Relaxed structures: Fd-3m C(100) on P4/nmm LaSF(001)

5 cells of C(100) on 2 of LaSF(001), with [031] along [110]; the film is strained by +1.5% and +1.5% in the plane and −0.3% along its normal. The learned potential PET-MAD placed the film on the substrate, for up to three pairs of terminations. DFT then relaxed up to 6 Å on each side of the interface, with the rest of the substrate held and the rest of the film rigid, and the same atoms of each slab alone.

The strained slab of Fd-3m C(100) alone (C80H10), relaxed in r2SCAN+rVV10:
90
Lattice="4.0386 4.0386 0 -4.0386 4.0386 0 0 0 28" pbc="T T F"
C -0.386 3.381 6.864
C -3.013 3.442 7.039
C 2.61 4.293 7.042
C 0.576 6.176 7.049
C 2.164 2.983 7.052
C -0.046 0.278 7.709
C 0.75 2.867 7.655
C -1.609 3.525 7.675
C 1.592 5.237 7.72
C -0.805 6.145 7.714
C 0.394 1.573 8.532
C -1.238 4.858 8.547
C -1.958 2.356 8.668
C 1.112 4.079 8.662
C -0.427 7.251 8.752
C -0.79 1.979 9.514
C -0.057 4.442 9.512
C -2.45 5.228 9.452
C 2.378 3.627 9.557
C 0.807 6.834 9.558
C 1.983 2.402 10.398
C -0.424 3.211 10.4
C -2.835 4.019 10.4
C 2.809 4.825 10.421
C 0.379 5.638 10.423
C -0.023 0.38 11.295
C 0.785 2.803 11.295
C -1.638 3.611 11.295
C 1.593 5.226 11.295
C -0.831 6.034 11.295
C 0.381 1.591 12.182
C -2.042 2.399 12.182
C 1.189 4.015 12.182
C -1.234 4.822 12.182
C -0.427 7.245 12.182
C -0.831 1.995 13.069
C 2.4 3.611 13.069
C -0.023 4.418 13.069
C -2.446 5.226 13.069
C 0.785 6.842 13.069
C 1.996 2.399 13.956
C -0.427 3.207 13.956
C -2.85 4.015 13.956
C 2.804 4.822 13.956
C 0.381 5.63 13.956
C -0.023 0.38 14.843
C 0.785 2.803 14.843
C -1.638 3.611 14.843
C 1.593 5.226 14.843
C -0.831 6.034 14.843
C 0.381 1.591 15.73
C -2.042 2.399 15.73
C 1.189 4.015 15.73
C -1.234 4.822 15.73
C -0.427 7.245 15.73
C -0.831 1.995 16.612
C 2.4 3.61 16.612
C -0.023 4.418 16.612
C -2.446 5.226 16.612
C 0.785 6.841 16.612
C 1.997 2.399 17.497
C -0.426 3.207 17.497
C -2.849 4.014 17.497
C 2.805 4.822 17.497
C 0.382 5.63 17.497
C -0.023 0.377 18.377
C 0.785 2.8 18.377
C -1.639 3.608 18.377
C 1.592 5.223 18.377
C -0.831 6.031 18.377
C 0.38 1.586 19.274
C -2.043 2.393 19.274
C 1.188 4.009 19.274
C -1.235 4.816 19.274
C -0.427 7.24 19.274
C -0.782 2.136 20.106
C 2.448 3.751 20.106
C 0.025 4.559 20.106
C -2.398 5.366 20.106
C 0.833 6.982 20.106
H 1.957 2.284 20.364
H -0.466 3.091 20.364
H -2.889 3.899 20.364
H 2.765 4.707 20.364
H 0.342 5.514 20.364
H -0.91 1.743 21.115
H 2.321 3.358 21.115
H -0.102 4.166 21.115
H -2.525 4.973 21.115
H 0.706 6.589 21.115
